Relaxed structures from a DFT study of one Fe atom on free-standing monolayer 1H-MoS2 with two neighbouring empty S columns

They can include metastable forms and reference structures, such as a clean host or a free molecule. Learned potentials proposed many of the starting structures, and made any amorphous part.

A slab (FeMo27S50, net moment 2 μB), relaxed in r2SCAN+rVV10:
78
Lattice="14.2758 8.2421 0 -14.2758 8.2421 0 0 0 17" pbc="T T F"
S 0.728 4.038 6.882
S -5.54 4.146 6.93
S -2.364 4.083 6.918
S 3.967 4.073 6.904
S -10.39 6.849 6.878
S 2.385 6.824 6.933
S -7.162 6.902 6.928
S -3.963 6.894 6.931
S -0.797 6.86 6.931
S 5.589 6.851 6.943
S -8.752 9.633 6.904
S 0.811 9.61 6.935
S 3.992 9.583 6.932
S 7.179 9.613 6.934
S -5.527 9.664 6.942
S -2.35 9.662 6.936
S 10.397 9.664 6.932
S 2.414 12.335 6.897
S 5.58 12.348 6.915
S -0.704 12.491 6.91
Fe 0.185 15.043 6.854
S 8.821 6.913 6.964
S 12.149 7.096 6.974
S -12.126 9.461 6.995
S -7.09 12.387 6.951
S -3.853 12.465 6.977
Mo 0.518 2.216 8.444
Mo -12.117 7.473 8.411
Mo -10.377 10.49 8.408
Mo -2.31 2.28 8.489
Mo -0.798 4.998 8.474
Mo 2.364 4.952 8.459
Mo 5.559 5.014 8.491
Mo -7.138 5.055 8.474
Mo -3.96 5.054 8.484
Mo 8.792 5.083 8.509
Mo -8.799 7.808 8.453
Mo -5.557 7.815 8.483
Mo -2.37 7.809 8.485
Mo 0.799 7.764 8.479
Mo 3.983 7.752 8.487
Mo 7.186 7.79 8.497
Mo 10.423 7.87 8.521
Mo -7.141 10.546 8.489
Mo 2.413 10.508 8.486
Mo 5.579 10.518 8.484
Mo -3.918 10.591 8.496
Mo -0.749 10.576 8.479
Mo 8.753 10.561 8.49
Mo 0.95 13.299 8.463
Mo 3.976 13.265 8.456
Mo -2.234 13.415 8.525
Mo 13.477 8.314 8.69
S 0.754 3.962 10.016
S 3.924 4.032 9.999
S -2.353 4.082 10.044
S -5.55 4.155 10.037
S 2.379 6.801 10.021
S 5.576 6.848 10.041
S -10.464 6.864 10.006
S -7.189 6.908 10.016
S -3.966 6.893 10.038
S -0.79 6.851 10.029
S -8.815 9.622 9.994
S 0.81 9.61 10.03
S 3.992 9.589 10.043
S 7.172 9.624 10.048
S -5.536 9.652 10.037
S -2.338 9.658 10.039
S -7.107 12.375 10.042
S -3.859 12.443 10.047
S 5.565 12.368 10.025
S -0.658 12.459 10.041
S 8.8 6.918 10.055
S 12.067 7.06 10.145
S -13.174 8.82 10.146
S 10.394 9.681 10.061
S 2.441 12.375 10.066

A slab (FeMo27S50, net moment 2 μB), relaxed in r2SCAN+rVV10:
78
Lattice="14.2758 8.2421 0 -14.2758 8.2421 0 0 0 17" pbc="T T F"
S 12.051 7.025 6.844
S -2.344 4.04 6.926
S -5.549 4.142 6.929
S 7.147 4.128 6.946
S -0.797 6.84 6.947
S 2.362 6.823 6.944
S -7.171 6.897 6.948
S -3.96 6.877 6.941
S 5.553 6.853 6.939
S 8.764 6.899 6.926
S 0.785 9.622 6.934
S 3.968 9.608 6.925
S 7.155 9.624 6.923
S 10.389 9.648 6.902
S -2.356 9.653 6.945
S -3.894 12.434 6.947
S 2.394 12.413 6.888
S 5.548 12.381 6.936
S -0.725 12.466 6.91
S 0.748 3.97 6.975
S 3.925 4.068 6.961
S -10.443 6.888 6.962
S -12.124 9.481 6.977
S -8.786 9.619 6.963
S -5.545 9.645 6.951
Mo 13.427 8.141 8.348
Mo 0.858 13.37 8.441
Mo 0.633 2.147 8.533
Mo -2.282 2.196 8.457
Mo 3.878 2.241 8.519
Mo -3.953 5.023 8.484
Mo -0.799 4.977 8.496
Mo 2.35 4.983 8.509
Mo 5.541 5.02 8.496
Mo -7.142 5.052 8.489
Mo 8.763 5.075 8.485
Mo -8.781 7.792 8.509
Mo -5.554 7.8 8.497
Mo -2.371 7.798 8.495
Mo 0.787 7.774 8.491
Mo 3.958 7.771 8.486
Mo 7.161 7.793 8.481
Mo 10.387 7.837 8.455
Mo -7.153 10.541 8.501
Mo 2.378 10.545 8.467
Mo 5.558 10.534 8.479
Mo 8.749 10.55 8.474
Mo -3.934 10.583 8.495
Mo -0.766 10.592 8.488
Mo 3.944 13.298 8.491
Mo -2.268 13.41 8.467
Mo -12.054 7.681 8.553
S -2.353 4.02 10.03
S -5.544 4.131 10.035
S 7.159 4.14 10.042
S -0.796 6.844 10.041
S 2.367 6.843 10.045
S -7.159 6.885 10.048
S -3.958 6.865 10.042
S 5.559 6.867 10.035
S 8.786 6.911 10.023
S 12.139 7.107 10.037
S -5.538 9.646 10.044
S 0.799 9.631 10.028
S 3.96 9.619 10.029
S 7.161 9.627 10.032
S 10.401 9.642 10.021
S -2.352 9.658 10.042
S 2.35 12.405 10.02
S 5.548 12.368 10.037
S -3.88 12.455 10.02
S -0.706 12.523 10.046
S 2.2 1.27 10.1
S 0.736 4.006 10.061
S 3.939 4.083 10.053
S -10.408 6.871 10.072
S -8.768 9.618 10.053
Fe 0.288 15.084 10.156

A slab (FeMo27S50, net moment 2 μB), relaxed in r2SCAN+rVV10:
78
Lattice="14.2758 8.2421 0 -14.2758 8.2421 0 0 0 17" pbc="T T F"
S -2.176 15.169 6.844
S -5.56 4.115 6.934
S -2.339 4.113 6.888
S 7.139 4.129 6.946
S 2.378 6.829 6.948
S -7.196 6.88 6.944
S -3.981 6.878 6.925
S -0.79 6.86 6.937
S 8.811 6.899 6.947
S -5.574 9.628 6.939
S -2.374 9.63 6.923
S 0.803 9.611 6.929
S 3.965 9.62 6.941
S 7.171 9.621 6.945
S 10.424 9.627 6.91
S -3.929 12.386 6.926
S -0.736 12.419 6.902
S 2.317 12.438 6.926
S 5.515 12.377 6.947
S 2.139 1.248 6.977
S 0.734 4 6.962
S 3.927 4.069 6.963
S -10.474 6.908 6.975
S 5.57 6.863 6.951
S -8.801 9.611 6.961
Mo -0.521 15.804 8.348
Mo -2.278 2.304 8.441
Mo 3.87 2.241 8.519
Mo -7.16 5.04 8.491
Mo -3.964 5.033 8.467
Mo -0.797 5.012 8.491
Mo 2.348 4.987 8.508
Mo 5.542 5.023 8.501
Mo -12.11 7.72 8.533
Mo -8.795 7.79 8.509
Mo -5.577 7.788 8.486
Mo -2.384 7.792 8.48
Mo 0.794 7.777 8.489
Mo 3.968 7.778 8.496
Mo 7.188 7.789 8.494
Mo 10.469 7.819 8.467
Mo -7.168 10.535 8.496
Mo -0.775 10.548 8.474
Mo 5.557 10.536 8.495
Mo 8.78 10.528 8.488
Mo -3.956 10.551 8.481
Mo 2.363 10.553 8.483
Mo -5.509 13.297 8.485
Mo -2.305 13.322 8.454
Mo 3.901 13.307 8.496
Mo 0.751 13.412 8.457
Mo 0.615 2.209 8.553
S -5.546 4.122 10.028
S -2.368 4.079 10.02
S 7.155 4.134 10.042
S 2.373 6.845 10.048
S -7.176 6.874 10.045
S -3.976 6.866 10.029
S -0.801 6.867 10.038
S 5.575 6.869 10.044
S 8.836 6.9 10.02
S -5.559 9.627 10.035
S -2.368 9.634 10.032
S 0.795 9.622 10.035
S 3.956 9.628 10.042
S 7.178 9.622 10.042
S 10.482 9.615 10.046
S -3.907 12.4 10.023
S -0.735 12.432 10.021
S 2.295 12.44 10.03
S 5.519 12.376 10.041
S -2.062 15.205 10.036
S 2.191 1.274 10.1
S 0.736 4.039 10.073
S 3.935 4.086 10.053
S -10.448 6.88 10.061
S -8.78 9.615 10.053
Fe -1.077 0.954 10.156

A slab (FeMo27S50, net moment 2 μB), relaxed in r2SCAN+rVV10:
78
Lattice="14.2758 8.2421 0 -14.2758 8.2421 0 0 0 17" pbc="T T F"
Fe 0.289 15.075 6.845
S 0.733 3.996 6.94
S 3.936 4.073 6.948
S -10.411 6.861 6.928
S -12.077 9.503 6.901
S -8.77 9.607 6.947
S -2.356 4.01 6.971
S -5.547 4.12 6.966
S -0.799 6.833 6.96
S 2.364 6.832 6.956
S -7.162 6.874 6.953
S -3.961 6.854 6.959
S 5.556 6.856 6.965
S 8.783 6.901 6.977
S 12.135 7.098 6.963
S -5.54 9.635 6.957
S -2.355 9.647 6.959
S 0.796 9.62 6.972
S 3.958 9.608 6.972
S 7.158 9.616 6.969
S 10.397 9.632 6.979
S -7.12 12.372 6.959
S -3.883 12.444 6.98
S 2.348 12.393 6.98
S 5.546 12.358 6.963
S -0.709 12.512 6.953
Mo -12.056 7.671 8.447
Mo 0.631 2.138 8.467
Mo -2.286 2.185 8.544
Mo -7.145 5.042 8.512
Mo -3.956 5.012 8.518
Mo -0.802 4.966 8.505
Mo 2.348 4.972 8.492
Mo 5.539 5.009 8.505
Mo 8.761 5.065 8.516
Mo -8.784 7.782 8.492
Mo -5.557 7.789 8.504
Mo -2.374 7.787 8.506
Mo 0.784 7.764 8.51
Mo 3.955 7.761 8.515
Mo 7.158 7.783 8.52
Mo 10.384 7.827 8.545
Mo -10.4 10.473 8.482
Mo -7.156 10.53 8.5
Mo 2.376 10.535 8.533
Mo 5.555 10.524 8.521
Mo 8.746 10.539 8.527
Mo -3.937 10.573 8.506
Mo -0.769 10.582 8.512
Mo 3.941 13.288 8.509
Mo -2.27 13.4 8.532
Mo 0.854 13.359 8.558
Mo 13.425 8.132 8.651
S 0.745 3.96 10.026
S 3.922 4.057 10.041
S -10.445 6.878 10.038
S -12.126 9.471 10.023
S -8.789 9.608 10.038
S -5.547 9.635 10.049
S -2.347 4.029 10.075
S -5.552 4.132 10.072
S -0.8 6.83 10.054
S 2.359 6.813 10.057
S 5.55 6.843 10.062
S -7.174 6.887 10.053
S -3.963 6.866 10.06
S 8.762 6.889 10.075
S -2.359 9.642 10.056
S 0.782 9.612 10.067
S 3.965 9.597 10.076
S 7.151 9.613 10.078
S 10.386 9.637 10.099
S -7.131 12.36 10.054
S -3.895 12.424 10.053
S 2.391 12.403 10.112
S 5.544 12.371 10.064
S -0.729 12.456 10.09
S 12.049 7.016 10.155
